Relaxed structures: R-3m KTbS2(10-14) on Pm-3m BaSnO3(100)

1 cell of KTbS2(10-14) on 2 of BaSnO3(100), with [1-210] along [010]; the film is strained by +2.1% and −4.6% in the plane and +0.8% along its normal. The learned potential PET-MAD placed the film on the substrate, for up to three pairs of terminations. DFT then relaxed up to 6 Å on each side of the interface, with the rest of the substrate held and the rest of the film rigid, and the same atoms of each slab alone.

The interface (10 Ba, 7 K, 30 O, 14 S, 10 Sn and 7 Tb atoms), relaxed in r2SCAN+rVV10:
78
Lattice="4.1233 0 0 0 8.2465 0 0 0 51.84" pbc="T T F"
O 2.059 2.06 6.525
O 2.059 6.183 6.525
Ba 0.001 4.122 6.649
Ba 0.001 8.245 6.649
O 0 2.06 8.585
Sn 2.061 2.059 8.564
O 2.062 4.122 8.585
O 0 6.183 8.585
Sn 2.061 6.183 8.564
O 2.062 8.245 8.585
O 2.061 2.062 10.635
O 2.061 6.185 10.635
Ba 4.121 4.12 10.664
Ba 4.121 8.244 10.664
O 2.062 0 12.698
O 0 2.062 12.698
Sn 2.062 2.062 12.698
O 2.062 4.123 12.698
O 0 6.185 12.698
Sn 2.062 6.185 12.698
Ba 0 0 14.76
O 2.062 2.062 14.76
Ba 0 4.123 14.76
O 2.062 6.185 14.76
O 2.062 0 16.821
O 0 2.062 16.821
Sn 2.062 2.062 16.821
O 2.062 4.123 16.821
O 0 6.185 16.821
Sn 2.062 6.185 16.821
Ba 0 0 18.883
O 2.062 2.062 18.883
Ba 0 4.123 18.883
O 2.062 6.185 18.883
O 2.062 -0.001 20.926
O 0 2.076 20.942
Sn 2.062 2.061 20.942
O 2.062 4.123 20.949
O 0 6.172 20.944
Sn 2.062 6.185 20.943
O 2.062 2.033 23.001
Ba 0 4.128 22.99
O 2.062 6.207 23.006
Ba 0 8.244 22.985
O 2.062 4.109 24.922
O 0.001 1.842 25.13
Sn 2.062 2.087 25.066
Sn 2.062 6.151 25.076
O 0 6.413 25.076
O 2.062 0.016 25.15
Tb 0.001 8.223 26.826
K 0.001 4.113 27.28
S 2.062 6.392 27.497
S 2.062 1.845 27.552
S 0.001 8.182 29.921
Tb 2.063 1.683 30.315
K 2.063 5.871 30.425
S 0.001 3.545 30.516
S 2.063 1.638 33.058
Tb 0.001 3.454 33.259
K 0.001 7.578 33.259
S 2.062 5.272 33.462
S 0.002 3.439 36.027
K 2.063 1.132 36.228
Tb 2.063 5.255 36.228
S 0 7.073 36.431
S 2.063 5.239 38.996
K 0.001 2.933 39.196
Tb 0.001 7.055 39.196
S 2.062 0.627 39.4
S 0.002 7.018 41.963
Tb 2.062 0.561 42.165
K 2.065 4.748 42.17
S 0 2.427 42.261
S 2.065 0.643 44.908
Tb 4.122 2.52 44.899
S 2.063 4.2 45.304
K 0.005 6.554 45.316

The strained slab of R-3m KTbS2(10-14) alone (7 K, 14 S and 7 Tb atoms), relaxed in r2SCAN+rVV10:
28
Lattice="4.1233 0 0 0 8.2465 0 0 0 32" pbc="T T F"
K 0.006 3.938 6.899
S 2.065 6.293 6.91
S 2.066 1.613 7.306
Tb 0.003 7.985 7.316
S 0.003 8.06 9.949
Tb 2.064 1.687 10.059
K 2.066 5.745 10.056
S 0.003 3.48 10.253
S 2.065 1.619 12.83
Tb 0.003 3.435 13.03
K 0.003 7.558 13.03
S 2.064 5.253 13.234
S 0.004 3.419 15.798
K 2.064 1.112 15.999
Tb 2.064 5.235 15.999
S 0.002 7.053 16.203
S 2.065 5.22 18.767
K 0.003 2.913 18.968
Tb 0.003 7.036 18.968
S 2.064 0.607 19.171
S 0.004 6.998 21.734
Tb 2.064 0.542 21.937
K 2.066 4.728 21.941
S 0.002 2.407 22.033
S 2.066 0.623 24.68
Tb 0.001 2.5 24.67
S 2.065 4.18 25.076
K 0.007 6.534 25.087

The interface (10 Ba, 7 K, 30 O, 14 S, 10 Sn and 7 Tb atoms), relaxed in r2SCAN+rVV10:
78
Lattice="4.1233 0 0 0 8.2465 0 0 0 53.76" pbc="T T F"
Sn 2.06 2.06 7.309
O 4.122 2.059 7.29
O 2.064 4.122 7.29
Sn 2.06 6.184 7.309
O 4.122 6.182 7.29
O 2.064 8.245 7.29
O 2.062 2.061 9.335
Ba 4.122 4.12 9.281
O 2.062 6.184 9.335
Ba 4.122 8.243 9.281
O 0.001 2.061 11.391
Sn 2.062 2.06 11.397
O 2.064 4.122 11.392
O 0.001 6.184 11.391
Sn 2.062 6.183 11.397
O 2.064 8.245 11.392
Ba 0 0 13.451
O 2.062 2.062 13.451
Ba 0 4.123 13.451
O 2.062 6.185 13.451
O 2.062 0 15.513
O 0 2.062 15.513
Sn 2.062 2.062 15.513
O 2.062 4.123 15.513
O 0 6.185 15.513
Sn 2.062 6.185 15.513
Ba 0 0 17.575
O 2.062 2.062 17.575
Ba 0 4.123 17.575
O 2.062 6.185 17.575
O 2.062 0 19.636
O 0 2.062 19.636
Sn 2.062 2.062 19.636
O 2.062 4.123 19.636
O 0 6.185 19.636
Sn 2.062 6.185 19.636
Ba 0 0.016 21.67
O 2.062 2.062 21.713
Ba 0 4.105 21.672
O 2.062 6.185 21.681
O 0 6.173 23.648
O 2.062 0.024 23.728
O 2.062 4.098 23.734
Sn 2.062 6.179 23.726
O 0 2.068 23.814
Sn 2.062 2.065 23.825
Ba 0 8.165 25.612
Ba 0 4.202 25.654
O 2.062 6.175 25.744
O 2.062 2.081 25.992
Tb 2.062 2.023 28.356
S 0.001 0.259 28.548
K 2.063 6.206 28.561
S 0.001 3.895 28.675
S 2.063 2.055 31.213
Tb 0.002 3.835 31.473
K 0.002 8.005 31.559
S 2.063 5.681 31.682
S 0.002 3.794 34.235
K 2.063 1.487 34.435
Tb 2.063 5.61 34.435
S 0.001 7.428 34.639
S 2.064 5.594 37.204
K 0.002 3.288 37.404
Tb 0.002 7.41 37.404
S 2.062 0.982 37.608
S 0.002 7.395 40.172
Tb 2.063 0.965 40.373
K 2.063 5.088 40.373
S 0.001 2.782 40.577
S 2.064 0.927 43.139
Tb 0.001 2.717 43.342
K 0.004 6.904 43.346
S 2.062 4.583 43.438
S 0.004 2.798 46.085
Tb 2.061 4.675 46.075
K 2.067 0.463 46.492
S 0.002 6.355 46.481
